Relaxed structures from a DFT study of gaseous CaMe2; name: dimethylcalcium

They can include metastable forms and fragments. An ion may have rearranged or come apart. Learned potentials proposed many of the starting structures.

The neutral form of CaMe2 (2 C, 1 Ca and 6 H atoms, singlet), relaxed in ωB97X-D3(BJ):
9
pbc="F F F"
Ca -0.046 0.231 0.807
C -0.787 -2.045 0.565
H -1.831 -2.225 0.861
H -0.195 -2.784 1.124
H -0.724 -2.354 -0.489
C 0.784 2.058 -0.522
H 0.286 2.086 -1.504
H 1.858 1.969 -0.744
H 0.655 3.064 -0.098

The cation of CaMe2 (2 C, 1 Ca and 6 H atoms, charge +1, doublet), relaxed in ωB97X-D3(BJ):
9
pbc="F F F"
Ca -1.152 0.528 0.777
C -0.598 -1.664 0.562
H -1.267 -2.332 1.119
H 0.417 -1.868 0.926
H -0.627 -1.998 -0.483
C 0.734 1.803 -0.67
H 0.129 2.285 -1.433
H 1.15 0.819 -0.875
H 1.214 2.427 0.079

The anion of CaMe2 (2 C, 1 Ca and 6 H atoms, charge -1, doublet), relaxed in ωB97X-D3(BJ):
9
pbc="F F F"
Ca -0.147 0.387 1.238
C -0.694 -1.886 0.519
H -1.757 -2.146 0.658
H -0.125 -2.665 1.053
H -0.481 -2.03 -0.553
C 0.691 1.899 -0.493
H 0.038 1.896 -1.382
H 1.688 1.594 -0.855
H 0.787 2.951 -0.184
